Relaxed structures from a DFT study of an adlayer of CO on Si-terminated NbSi2(10-12)

They can include metastable forms and reference structures, such as a clean host or a free molecule. Learned potentials proposed many of the starting structures, and made any amorphous part.

A slab (C9Nb27O9Si60), relaxed in rev-vdW-DF2 with the first 45 atoms held:
105
Lattice="14.3393 0 0 -4.658 10.7008 0 0 0 25" pbc="T T F"
Si 10.837 1.617 6
Si 6.56 2.243 6.037
Si -0.275 5.184 6
Si 9.787 5.81 6.037
Si 2.952 8.751 6
Si -1.325 9.377 6.037
Si 13.782 0.504 6.487
Si 2.67 4.071 6.487
Si 5.897 7.638 6.487
Nb 8.364 0.541 6.881
Si 4.105 1.081 6.863
Nb 11.592 4.108 6.881
Si 7.332 4.648 6.863
Nb 0.479 7.674 6.881
Si 10.559 8.215 6.863
Nb 0.284 2.986 7.313
Nb 3.511 6.553 7.313
Nb 6.738 10.12 7.313
Nb 1.702 0.082 7.744
Nb 4.929 3.648 7.744
Nb 8.156 7.215 7.744
Si 9.119 3.031 7.763
Si -1.993 6.598 7.763
Si 1.234 10.165 7.763
Si 12.238 1.901 8.138
Si 1.126 5.468 8.138
Si 4.353 9.035 8.138
Si 6.803 2.023 8.588
Si 2.526 2.649 8.626
Si 10.03 5.59 8.588
Si 5.753 6.216 8.626
Si -1.082 9.157 8.588
Si 8.981 9.783 8.626
Si 9.748 0.911 9.076
Si -1.364 4.478 9.076
Si 1.863 8.045 9.076
Nb 4.331 0.947 9.47
Si 0.071 1.487 9.451
Nb 7.558 4.514 9.47
Si 3.298 5.054 9.451
Nb 10.785 8.081 9.47
Si 6.525 8.621 9.451
Nb 10.589 3.393 9.901
Nb -0.523 6.96 9.901
Nb 2.704 10.526 9.901
Nb 11.993 0.485 10.311
Si 5.083 3.449 10.322
Nb 0.881 4.052 10.311
Si 8.311 7.016 10.322
Nb 4.108 7.619 10.311
Si -2.802 10.583 10.322
Si 8.232 2.288 10.732
Si 11.459 5.855 10.732
Si 0.347 9.421 10.732
Si 2.703 2.446 11.248
Si 12.833 3.031 11.169
Si 5.93 6.013 11.248
Si 1.721 6.598 11.169
Si 9.157 9.58 11.248
Si 4.948 10.165 11.169
Si 5.808 1.303 11.607
Si 9.035 4.87 11.607
Si -2.077 8.437 11.607
Nb 0.295 1.374 12.03
Nb 3.522 4.941 12.03
Nb 6.749 8.508 12.03
Si 10.49 1.899 12.175
Si -0.622 5.465 12.175
Si 2.605 9.033 12.175
Nb 3.347 0.246 12.523
Nb 6.574 3.813 12.523
Nb 9.801 7.38 12.523
Nb 7.978 0.841 12.946
Nb 11.205 4.408 12.946
Nb 0.093 7.975 12.946
Si 11.956 0.156 12.985
Si 0.844 3.723 12.985
Si 4.071 7.29 12.985
Si 4.243 2.676 13.154
Si 7.47 6.244 13.154
Si -3.642 9.81 13.154
Si 8.904 3.28 13.51
Si -2.208 6.847 13.51
Si 1.019 10.414 13.51
Si 13.062 2.816 13.732
Si 1.95 6.383 13.732
Si 5.177 9.95 13.732
C 13.33 0.97 13.874
C 2.218 4.537 13.874
C 5.445 8.104 13.874
O 0.246 0.442 14.141
O 3.474 4.009 14.141
O 6.701 7.576 14.141
C 2.997 0.615 14.569
C 6.223 4.184 14.569
C 9.451 7.75 14.569
C 7.868 1.2 15.038
C 11.097 4.766 15.038
C -0.015 8.332 15.038
O 2.836 0.818 15.7
O 6.062 4.388 15.7
O 9.29 7.953 15.7
O 7.797 1.378 16.179
O 11.027 4.943 16.179
O -0.084 8.51 16.18

A slab (C9Nb27O9Si60), relaxed in rev-vdW-DF2 with the first 45 atoms held:
105
Lattice="14.3393 0 0 -4.658 10.7008 0 0 0 25" pbc="T T F"
Si 10.837 1.617 6
Si 6.56 2.243 6.037
Si -0.275 5.184 6
Si 9.787 5.81 6.037
Si 2.952 8.751 6
Si -1.325 9.377 6.037
Si 13.782 0.504 6.487
Si 2.67 4.071 6.487
Si 5.897 7.638 6.487
Nb 8.364 0.541 6.881
Si 4.105 1.081 6.863
Nb 11.592 4.108 6.881
Si 7.332 4.648 6.863
Nb 0.479 7.674 6.881
Si 10.559 8.215 6.863
Nb 0.284 2.986 7.313
Nb 3.511 6.553 7.313
Nb 6.738 10.12 7.313
Nb 1.702 0.082 7.744
Nb 4.929 3.648 7.744
Nb 8.156 7.215 7.744
Si 9.119 3.031 7.763
Si -1.993 6.598 7.763
Si 1.234 10.165 7.763
Si 12.238 1.901 8.138
Si 1.126 5.468 8.138
Si 4.353 9.035 8.138
Si 6.803 2.023 8.588
Si 2.526 2.649 8.626
Si 10.03 5.59 8.588
Si 5.753 6.216 8.626
Si -1.082 9.157 8.588
Si 8.981 9.783 8.626
Si 9.748 0.911 9.076
Si -1.364 4.478 9.076
Si 1.863 8.045 9.076
Nb 4.331 0.947 9.47
Si 0.071 1.487 9.451
Nb 7.558 4.514 9.47
Si 3.298 5.054 9.451
Nb 10.785 8.081 9.47
Si 6.525 8.621 9.451
Nb 10.589 3.393 9.901
Nb -0.523 6.96 9.901
Nb 2.704 10.526 9.901
Nb 11.993 0.486 10.312
Si 5.087 3.462 10.335
Nb 0.885 4.046 10.307
Si 8.31 7.013 10.325
Nb 4.107 7.628 10.307
Si -2.8 10.581 10.32
Si 8.217 2.29 10.739
Si 11.457 5.854 10.735
Si 0.341 9.427 10.752
Si 12.833 3.034 11.169
Si 5.94 6.005 11.225
Si 1.7 6.601 11.23
Si 9.159 9.581 11.247
Si 4.945 10.172 11.173
Si 2.729 2.447 11.263
Si 9.017 4.868 11.618
Si -2.063 8.433 11.62
Si 5.747 1.36 11.678
Nb 3.521 4.95 11.925
Nb 0.3 1.378 12.024
Nb 6.752 8.511 12.025
Si 10.477 1.907 12.182
Si -0.626 5.463 12.172
Si 2.606 9.02 12.163
Nb 3.35 0.227 12.502
Nb 9.801 7.377 12.523
Nb 6.519 3.833 12.588
Nb 7.966 0.838 12.941
Nb 11.205 4.405 12.943
Si 11.955 0.16 12.991
Si 0.874 3.753 12.972
Si 4.076 7.263 12.973
Nb 0.114 7.948 12.979
Si -3.639 9.812 13.146
Si 7.454 6.235 13.175
Si 4.08 2.813 13.34
Si 8.878 3.29 13.52
Si -2.203 6.85 13.523
Si 1.028 10.388 13.489
Si 13.082 2.822 13.721
Si 5.169 9.95 13.726
Si 2.042 6.215 13.792
C 13.342 0.973 13.867
C 2.383 4.357 13.861
C 5.439 8.104 13.857
O 0.259 0.448 14.139
O 6.695 7.588 14.137
C 3.045 0.466 14.578
C 6.119 4.229 14.622
C 9.445 7.742 14.571
O 3.15 3.466 14.661
C 7.877 1.18 15.038
C 11.107 4.744 15.04
C 0.114 8.255 15.09
O 2.908 0.573 15.723
O 5.936 4.47 15.742
O 9.284 7.943 15.702
O 7.82 1.347 16.181
O 11.045 4.913 16.183
O 0.095 8.415 16.234

A slab (C9Nb27O9Si60), relaxed in rev-vdW-DF2 with the first 45 atoms held:
105
Lattice="14.3393 0 0 -4.658 10.7008 0 0 0 25" pbc="T T F"
Si 10.837 1.617 6
Si 6.56 2.243 6.037
Si -0.275 5.184 6
Si 9.787 5.81 6.037
Si 2.952 8.751 6
Si -1.325 9.377 6.037
Si 13.782 0.504 6.487
Si 2.67 4.071 6.487
Si 5.897 7.638 6.487
Nb 8.364 0.541 6.881
Si 4.105 1.081 6.863
Nb 11.592 4.108 6.881
Si 7.332 4.648 6.863
Nb 0.479 7.674 6.881
Si 10.559 8.215 6.863
Nb 0.284 2.986 7.313
Nb 3.511 6.553 7.313
Nb 6.738 10.12 7.313
Nb 1.702 0.082 7.744
Nb 4.929 3.648 7.744
Nb 8.156 7.215 7.744
Si 9.119 3.031 7.763
Si -1.993 6.598 7.763
Si 1.234 10.165 7.763
Si 12.238 1.901 8.138
Si 1.126 5.468 8.138
Si 4.353 9.035 8.138
Si 6.803 2.023 8.588
Si 2.526 2.649 8.626
Si 10.03 5.59 8.588
Si 5.753 6.216 8.626
Si -1.082 9.157 8.588
Si 8.981 9.783 8.626
Si 9.748 0.911 9.076
Si -1.364 4.478 9.076
Si 1.863 8.045 9.076
Nb 4.331 0.947 9.47
Si 0.071 1.487 9.451
Nb 7.558 4.514 9.47
Si 3.298 5.054 9.451
Nb 10.785 8.081 9.47
Si 6.525 8.621 9.451
Nb 10.589 3.393 9.901
Nb -0.523 6.96 9.901
Nb 2.704 10.526 9.901
Nb 11.994 0.485 10.306
Si 5.083 3.437 10.306
Nb 0.879 4.058 10.316
Si 8.32 7.032 10.337
Si -2.81 10.578 10.333
Nb 4.124 7.619 10.363
Si 8.221 2.297 10.73
Si 11.445 5.855 10.742
Si 0.346 9.424 10.737
Si 4.931 10.201 11.145
Si 2.697 2.454 11.243
Si 12.832 3.041 11.177
Si 5.969 5.991 11.233
Si 1.731 6.592 11.185
Si 9.168 9.563 11.24
Si 5.798 1.295 11.601
Si -2.086 8.438 11.623
Si 8.973 4.933 11.672
Nb 0.285 1.372 12.035
Nb 3.56 4.95 12.023
Nb 6.746 8.515 11.965
Si 2.572 9.021 12.122
Si 10.503 1.849 12.198
Si -0.63 5.472 12.195
Nb 3.341 0.245 12.532
Nb 6.577 3.753 12.469
Nb 9.766 7.394 12.587
Nb 7.973 0.828 12.941
Nb 11.195 4.403 12.946
Nb 0.126 7.971 12.947
Si 11.959 0.078 12.989
Si 0.857 3.743 13.009
Si 4.223 2.675 13.131
Si 4.388 7.274 13.142
Si 7.337 6.263 13.216
Si -3.658 9.789 13.203
Si 8.932 3.247 13.457
Si -2.22 6.866 13.528
Si 4.934 9.619 13.506
Si 1.022 10.42 13.514
Si 13.058 2.811 13.723
Si 2.086 6.448 13.705
C 13.309 0.957 13.861
C 2.26 4.576 13.863
O 3.508 4.019 14.138
O 0.225 0.441 14.153
C 5.834 6.592 14.48
C 2.985 0.587 14.582
C 6.338 3.688 14.571
C 9.229 7.673 14.616
C 8.21 1.061 15.047
C 11.13 4.743 15.044
C 0.06 8.243 15.054
O 2.825 0.779 15.715
O 6.23 3.647 15.724
O 5.727 6.633 15.665
O 8.969 7.856 15.731
O 8.325 1.17 16.191
O 11.083 4.908 16.188
O 0.019 8.384 16.201

A slab (C10Nb27O10Si60), relaxed in rev-vdW-DF2 with the first 45 atoms held:
107
Lattice="14.3393 0 0 -4.658 10.7008 0 0 0 25" pbc="T T F"
Si 10.837 1.617 6
Si 6.56 2.243 6.037
Si -0.275 5.184 6
Si 9.787 5.81 6.037
Si 2.952 8.751 6
Si -1.325 9.377 6.037
Si 13.782 0.504 6.487
Si 2.67 4.071 6.487
Si 5.897 7.638 6.487
Nb 8.364 0.541 6.881
Si 4.105 1.081 6.863
Nb 11.592 4.108 6.881
Si 7.332 4.648 6.863
Nb 0.479 7.674 6.881
Si 10.559 8.215 6.863
Nb 0.284 2.986 7.313
Nb 3.511 6.553 7.313
Nb 6.738 10.12 7.313
Nb 1.702 0.082 7.744
Nb 4.929 3.648 7.744
Nb 8.156 7.215 7.744
Si 9.119 3.031 7.763
Si -1.993 6.598 7.763
Si 1.234 10.165 7.763
Si 12.238 1.901 8.138
Si 1.126 5.468 8.138
Si 4.353 9.035 8.138
Si 6.803 2.023 8.588
Si 2.526 2.649 8.626
Si 10.03 5.59 8.588
Si 5.753 6.216 8.626
Si -1.082 9.157 8.588
Si 8.981 9.783 8.626
Si 9.748 0.911 9.076
Si -1.364 4.478 9.076
Si 1.863 8.045 9.076
Nb 4.331 0.947 9.47
Si 0.071 1.487 9.451
Nb 7.558 4.514 9.47
Si 3.298 5.054 9.451
Nb 10.785 8.081 9.47
Si 6.525 8.621 9.451
Nb 10.589 3.393 9.901
Nb -0.523 6.96 9.901
Nb 2.704 10.526 9.901
Nb 11.991 0.481 10.3
Si 5.084 3.45 10.32
Nb 0.878 4.044 10.308
Si 8.314 7.017 10.322
Nb 4.109 7.619 10.311
Si -2.808 10.591 10.328
Si 8.233 2.287 10.732
Si 11.459 5.855 10.738
Si 0.35 9.42 10.73
Si 2.713 2.447 11.245
Si 12.831 3.029 11.162
Si 5.935 6.016 11.249
Si 1.72 6.593 11.17
Si 4.949 10.166 11.17
Si 9.16 9.588 11.25
Si 5.807 1.302 11.606
Si 9.042 4.87 11.611
Si -2.073 8.443 11.607
Nb 0.301 1.38 12.029
Nb 3.533 4.942 12.031
Nb 6.756 8.517 12.029
Si 10.497 1.891 12.159
Si -0.626 5.449 12.197
Si 2.604 9.03 12.173
Nb 3.349 0.25 12.53
Nb 6.584 3.815 12.521
Nb 9.806 7.382 12.523
Nb 7.975 0.838 12.944
Nb 0.099 7.974 12.945
Si 11.959 0.171 12.979
Si 0.869 3.733 12.961
Nb 11.228 4.397 12.952
Si 4.078 7.296 12.984
Si 4.254 2.68 13.154
Si 7.475 6.253 13.151
Si -3.646 9.822 13.159
Si 8.917 3.263 13.5
Si -2.204 6.852 13.507
Si 1.017 10.413 13.51
Si 1.959 6.385 13.729
Si 5.182 9.959 13.733
C 13.327 0.997 13.872
Si 13.088 2.853 13.879
C 2.233 4.54 13.874
C 5.452 8.113 13.873
O 0.237 0.443 14.149
O 3.492 4.016 14.14
O 6.706 7.583 14.143
C 2.984 0.65 14.567
C 6.24 4.194 14.567
C 9.453 7.79 14.559
C 7.856 1.207 15.032
C 10.989 4.839 15.007
C 0 8.32 15.038
C -0.557 3.492 15.559
O 2.812 0.873 15.694
O 6.081 4.4 15.697
O 9.287 8.012 15.686
O 10.865 5.061 16.139
O 7.782 1.39 16.173
O -0.064 8.493 16.18
O -0.215 4.178 16.413

A slab (C10Nb27O10Si60), relaxed in rev-vdW-DF2 with the first 45 atoms held:
107
Lattice="14.3393 0 0 -4.658 10.7008 0 0 0 25" pbc="T T F"
Si 10.837 1.617 6
Si 6.56 2.243 6.037
Si -0.275 5.184 6
Si 9.787 5.81 6.037
Si 2.952 8.751 6
Si -1.325 9.377 6.037
Si 13.782 0.504 6.487
Si 2.67 4.071 6.487
Si 5.897 7.638 6.487
Nb 8.364 0.541 6.881
Si 4.105 1.081 6.863
Nb 11.592 4.108 6.881
Si 7.332 4.648 6.863
Nb 0.479 7.674 6.881
Si 10.559 8.215 6.863
Nb 0.284 2.986 7.313
Nb 3.511 6.553 7.313
Nb 6.738 10.12 7.313
Nb 1.702 0.082 7.744
Nb 4.929 3.648 7.744
Nb 8.156 7.215 7.744
Si 9.119 3.031 7.763
Si -1.993 6.598 7.763
Si 1.234 10.165 7.763
Si 12.238 1.901 8.138
Si 1.126 5.468 8.138
Si 4.353 9.035 8.138
Si 6.803 2.023 8.588
Si 2.526 2.649 8.626
Si 10.03 5.59 8.588
Si 5.753 6.216 8.626
Si -1.082 9.157 8.588
Si 8.981 9.783 8.626
Si 9.748 0.911 9.076
Si -1.364 4.478 9.076
Si 1.863 8.045 9.076
Nb 4.331 0.947 9.47
Si 0.071 1.487 9.451
Nb 7.558 4.514 9.47
Si 3.298 5.054 9.451
Nb 10.785 8.081 9.47
Si 6.525 8.621 9.451
Nb 10.589 3.393 9.901
Nb -0.523 6.96 9.901
Nb 2.704 10.526 9.901
Nb 11.993 0.485 10.307
Si 5.079 3.44 10.305
Nb 0.879 4.059 10.318
Si 8.321 7.034 10.344
Si -2.813 10.578 10.333
Nb 4.124 7.625 10.361
Si 8.222 2.3 10.735
Si 11.447 5.853 10.742
Si 0.343 9.421 10.737
Si 4.94 10.191 11.125
Si 2.701 2.456 11.24
Si 12.834 3.039 11.175
Si 5.974 5.994 11.23
Si 1.732 6.586 11.182
Si 9.172 9.565 11.241
Si 5.809 1.299 11.593
Si -2.09 8.435 11.628
Si 8.975 4.934 11.675
Nb 6.732 8.515 11.947
Nb 0.292 1.374 12.038
Nb 3.562 4.949 12.032
Si 2.558 8.999 12.108
Si 10.507 1.856 12.191
Si -0.635 5.476 12.2
Nb 3.342 0.248 12.532
Nb 6.572 3.751 12.466
Nb 9.764 7.396 12.6
Nb 7.986 0.821 12.94
Nb 11.194 4.4 12.946
Nb 0.128 7.967 12.947
Si 11.967 0.072 12.985
Si 0.853 3.75 13.013
Si 4.228 2.666 13.134
Si 4.411 7.33 13.096
Si 7.33 6.268 13.223
Si -3.657 9.791 13.206
Si 8.929 3.235 13.461
Si -2.225 6.87 13.543
Si 1.025 10.413 13.488
Si 4.998 9.647 13.609
Si 13.052 2.806 13.721
Si 2.096 6.45 13.697
C 13.31 0.953 13.865
C 2.262 4.576 13.867
O 3.509 4.012 14.136
O 0.232 0.446 14.157
C 5.864 6.578 14.482
C 2.978 0.598 14.579
C 6.324 3.709 14.565
C 9.187 7.714 14.611
C 8.052 1.1 15.034
C 11.119 4.746 15.042
C 0.077 8.247 15.054
C 5.419 9.592 15.457
O 2.817 0.797 15.71
O 6.208 3.682 15.719
O 5.711 6.679 15.659
O 8.898 7.926 15.715
O 8.083 1.227 16.186
O 11.067 4.912 16.186
O 0.049 8.396 16.2
O 5.665 9.742 16.565

A slab (C10Nb27O10Si60), relaxed in rev-vdW-DF2 with the first 45 atoms held:
107
Lattice="14.3393 0 0 -4.658 10.7008 0 0 0 25" pbc="T T F"
Si 10.837 1.617 6
Si 6.56 2.243 6.037
Si -0.275 5.184 6
Si 9.787 5.81 6.037
Si 2.952 8.751 6
Si -1.325 9.377 6.037
Si 13.782 0.504 6.487
Si 2.67 4.071 6.487
Si 5.897 7.638 6.487
Nb 8.364 0.541 6.881
Si 4.105 1.081 6.863
Nb 11.592 4.108 6.881
Si 7.332 4.648 6.863
Nb 0.479 7.674 6.881
Si 10.559 8.215 6.863
Nb 0.284 2.986 7.313
Nb 3.511 6.553 7.313
Nb 6.738 10.12 7.313
Nb 1.702 0.082 7.744
Nb 4.929 3.648 7.744
Nb 8.156 7.215 7.744
Si 9.119 3.031 7.763
Si -1.993 6.598 7.763
Si 1.234 10.165 7.763
Si 12.238 1.901 8.138
Si 1.126 5.468 8.138
Si 4.353 9.035 8.138
Si 6.803 2.023 8.588
Si 2.526 2.649 8.626
Si 10.03 5.59 8.588
Si 5.753 6.216 8.626
Si -1.082 9.157 8.588
Si 8.981 9.783 8.626
Si 9.748 0.911 9.076
Si -1.364 4.478 9.076
Si 1.863 8.045 9.076
Nb 4.331 0.947 9.47
Si 0.071 1.487 9.451
Nb 7.558 4.514 9.47
Si 3.298 5.054 9.451
Nb 10.785 8.081 9.47
Si 6.525 8.621 9.451
Nb 10.589 3.393 9.901
Nb -0.523 6.96 9.901
Nb 2.704 10.526 9.901
Nb 11.99 0.482 10.303
Si 5.088 3.462 10.335
Nb 0.882 4.04 10.304
Si 8.312 7.013 10.326
Nb 4.108 7.628 10.306
Si -2.807 10.588 10.325
Si 8.217 2.29 10.74
Si 11.457 5.854 10.741
Si 0.343 9.426 10.752
Si 12.829 3.033 11.161
Si 5.946 6.008 11.224
Si 1.698 6.597 11.231
Si 9.16 9.587 11.247
Si 4.945 10.173 11.173
Si 2.737 2.445 11.256
Si 9.023 4.867 11.624
Si -2.059 8.436 11.62
Si 5.746 1.359 11.679
Nb 3.53 4.952 11.928
Nb 0.304 1.386 12.029
Nb 6.757 8.519 12.024
Si 10.483 1.898 12.166
Si -0.631 5.447 12.193
Si 2.605 9.019 12.158
Nb 3.351 0.228 12.506
Nb 9.806 7.378 12.524
Nb 6.528 3.835 12.588
Nb 7.962 0.835 12.94
Si 0.907 3.764 12.935
Nb 11.229 4.393 12.949
Si 11.956 0.172 12.986
Si 4.083 7.272 12.968
Nb 0.12 7.946 12.981
Si -3.643 9.82 13.148
Si 7.459 6.244 13.174
Si 4.087 2.813 13.341
Si 8.889 3.273 13.512
Si -2.2 6.856 13.523
Si 1.027 10.384 13.49
Si 5.173 9.958 13.727
Si 2.052 6.218 13.79
C 13.339 0.993 13.865
Si -1.229 2.852 13.856
C 2.397 4.363 13.857
C 5.444 8.112 13.855
O 0.252 0.442 14.148
O 6.699 7.594 14.14
C 3.041 0.47 14.58
C 6.133 4.235 14.622
C 9.448 7.78 14.562
O 3.153 3.463 14.662
C 7.864 1.186 15.033
C 11.017 4.813 15.013
C 0.115 8.239 15.093
C -0.48 3.486 15.524
O 2.898 0.581 15.725
O 5.95 4.476 15.742
O 9.282 8.002 15.689
O 10.911 5.021 16.149
O 7.802 1.358 16.176
O 0.093 8.393 16.238
O -0.144 4.163 16.386

A slab (C10Nb27O10Si60), relaxed in rev-vdW-DF2 with the first 45 atoms held:
107
Lattice="14.3393 0 0 -4.658 10.7008 0 0 0 25" pbc="T T F"
Si 10.837 1.617 6
Si 6.56 2.243 6.037
Si -0.275 5.184 6
Si 9.787 5.81 6.037
Si 2.952 8.751 6
Si -1.325 9.377 6.037
Si 13.782 0.504 6.487
Si 2.67 4.071 6.487
Si 5.897 7.638 6.487
Nb 8.364 0.541 6.881
Si 4.105 1.081 6.863
Nb 11.592 4.108 6.881
Si 7.332 4.648 6.863
Nb 0.479 7.674 6.881
Si 10.559 8.215 6.863
Nb 0.284 2.986 7.313
Nb 3.511 6.553 7.313
Nb 6.738 10.12 7.313
Nb 1.702 0.082 7.744
Nb 4.929 3.648 7.744
Nb 8.156 7.215 7.744
Si 9.119 3.031 7.763
Si -1.993 6.598 7.763
Si 1.234 10.165 7.763
Si 12.238 1.901 8.138
Si 1.126 5.468 8.138
Si 4.353 9.035 8.138
Si 6.803 2.023 8.588
Si 2.526 2.649 8.626
Si 10.03 5.59 8.588
Si 5.753 6.216 8.626
Si -1.082 9.157 8.588
Si 8.981 9.783 8.626
Si 9.748 0.911 9.076
Si -1.364 4.478 9.076
Si 1.863 8.045 9.076
Nb 4.331 0.947 9.47
Si 0.071 1.487 9.451
Nb 7.558 4.514 9.47
Si 3.298 5.054 9.451
Nb 10.785 8.081 9.47
Si 6.525 8.621 9.451
Nb 10.589 3.393 9.901
Nb -0.523 6.96 9.901
Nb 2.704 10.526 9.901
Nb 12 0.487 10.297
Si 5.08 3.444 10.332
Nb 0.881 4.056 10.31
Si 8.305 7.024 10.331
Nb 4.11 7.616 10.308
Si -2.788 10.597 10.337
Si 11.438 5.862 10.743
Si 0.342 9.419 10.738
Si 8.22 2.294 10.759
Si 2.702 2.425 11.236
Si 12.817 3.067 11.161
Si 1.719 6.611 11.178
Si 9.177 9.537 11.208
Si 4.94 10.167 11.208
Si 5.957 6.025 11.252
Si 5.826 1.291 11.636
Si -2.11 8.453 11.642
Si 8.975 4.912 11.662
Nb 0.257 1.349 11.988
Nb 3.514 4.947 12.025
Nb 6.781 8.541 11.952
Si 10.467 1.857 12.133
Si -0.618 5.423 12.203
Si 2.599 9.038 12.166
Nb 6.584 3.798 12.517
Nb 9.769 7.348 12.547
Nb 3.334 0.262 12.586
Si 12.227 0.274 12.906
Nb 0.093 7.966 12.944
Nb 8.05 0.806 12.99
Si 0.86 3.645 12.986
Nb 11.194 4.404 12.955
Si 4.1 7.348 12.983
Si 4.255 2.679 13.159
Si -3.667 9.812 13.186
Si 7.298 6.375 13.321
Si 8.926 3.262 13.499
Si -2.202 6.832 13.483
Si 1.032 10.414 13.545
Si 12.871 2.567 13.561
Si 1.961 6.377 13.723
Si 5.372 9.853 13.846
C 2.218 4.519 13.859
C 5.639 7.961 13.851
O 3.477 4.009 14.142
C 2.954 0.715 14.607
C 6.272 4.048 14.586
C 9.439 7.291 14.631
O 6.38 7.045 14.653
C -4.395 10.104 14.857
C -0.04 8.323 15.034
C 7.975 1.165 15.081
C 11.3 4.694 15.066
C 6.166 10.377 15.524
O 2.761 0.983 15.722
O 6.13 4.165 15.73
O 9.3 7.26 15.784
O 9.542 10.27 15.926
O 7.95 1.34 16.224
O 11.351 4.826 16.213
O -0.124 8.499 16.175
O 10.996 0.144 16.556

A slab (C12Nb27O12Si60), relaxed in rev-vdW-DF2 with the first 45 atoms held:
111
Lattice="14.3393 0 0 -4.658 10.7008 0 0 0 25" pbc="T T F"
Si 10.837 1.617 6
Si 6.56 2.243 6.037
Si -0.275 5.184 6
Si 9.787 5.81 6.037
Si 2.952 8.751 6
Si -1.325 9.377 6.037
Si 13.782 0.504 6.487
Si 2.67 4.071 6.487
Si 5.897 7.638 6.487
Nb 8.364 0.541 6.881
Si 4.105 1.081 6.863
Nb 11.592 4.108 6.881
Si 7.332 4.648 6.863
Nb 0.479 7.674 6.881
Si 10.559 8.215 6.863
Nb 0.284 2.986 7.313
Nb 3.511 6.553 7.313
Nb 6.738 10.12 7.313
Nb 1.702 0.082 7.744
Nb 4.929 3.648 7.744
Nb 8.156 7.215 7.744
Si 9.119 3.031 7.763
Si -1.993 6.598 7.763
Si 1.234 10.165 7.763
Si 12.238 1.901 8.138
Si 1.126 5.468 8.138
Si 4.353 9.035 8.138
Si 6.803 2.023 8.588
Si 2.526 2.649 8.626
Si 10.03 5.59 8.588
Si 5.753 6.216 8.626
Si -1.082 9.157 8.588
Si 8.981 9.783 8.626
Si 9.748 0.911 9.076
Si -1.364 4.478 9.076
Si 1.863 8.045 9.076
Nb 4.331 0.947 9.47
Si 0.071 1.487 9.451
Nb 7.558 4.514 9.47
Si 3.298 5.054 9.451
Nb 10.785 8.081 9.47
Si 6.525 8.621 9.451
Nb 10.589 3.393 9.901
Nb -0.523 6.96 9.901
Nb 2.704 10.526 9.901
Nb 11.989 0.477 10.293
Si 5.078 3.445 10.295
Nb 0.878 4.046 10.298
Si 8.297 7.008 10.344
Nb 4.114 7.609 10.307
Si -2.805 10.586 10.323
Si 11.465 5.852 10.722
Si 0.349 9.419 10.732
Si 8.223 2.286 10.753
Si 2.705 2.437 11.216
Si 12.826 3.027 11.158
Si 1.723 6.601 11.169
Si 9.17 9.588 11.23
Si 4.954 10.164 11.175
Si 5.977 6.015 11.282
Si 5.813 1.295 11.607
Si -2.072 8.439 11.61
Si 9.008 4.872 11.653
Nb 0.312 1.381 12.023
Nb 3.541 4.944 12.018
Nb 6.772 8.494 12.053
Si 10.46 1.927 12.216
Si -0.625 5.455 12.185
Si 2.629 9.014 12.164
Nb 6.532 3.753 12.442
Nb 3.366 0.245 12.526
Nb 9.82 7.401 12.512
Si 11.978 0.193 12.919
Si 0.88 3.743 12.93
Nb 11.274 4.416 12.937
Nb 0.099 7.969 12.948
Nb 8.015 0.855 12.982
Si 4.092 7.291 12.985
Si 4.205 2.668 13.111
Si -3.628 9.826 13.138
Si 7.544 6.146 13.383
Si -2.2 6.844 13.517
Si 1.052 10.383 13.491
Si 8.866 3.412 13.664
Si 1.965 6.389 13.728
C 13.341 0.991 13.848
Si -1.224 2.85 13.851
C 2.233 4.544 13.857
C 5.469 8.105 13.874
Si 5.227 9.967 13.867
O 0.252 0.438 14.137
O 3.483 4.009 14.122
O 6.703 7.542 14.196
C 6.079 3.634 14.498
C 9.443 7.927 14.514
C 3.024 0.559 14.582
C 8.352 5.001 14.866
C 11.276 4.739 15.015
C 0.02 8.312 15.043
C 7.858 1.173 15.071
C -0.446 3.401 15.526
C 5.998 10.569 15.53
O 5.849 3.568 15.636
O 9.257 8.207 15.627
O 2.861 0.741 15.717
O 8.299 5.167 16.039
O 7.78 1.299 16.22
O 11.279 4.912 16.164
O -0.025 8.481 16.187
O 11.048 0.526 16.384
O -0.01 3.983 16.41
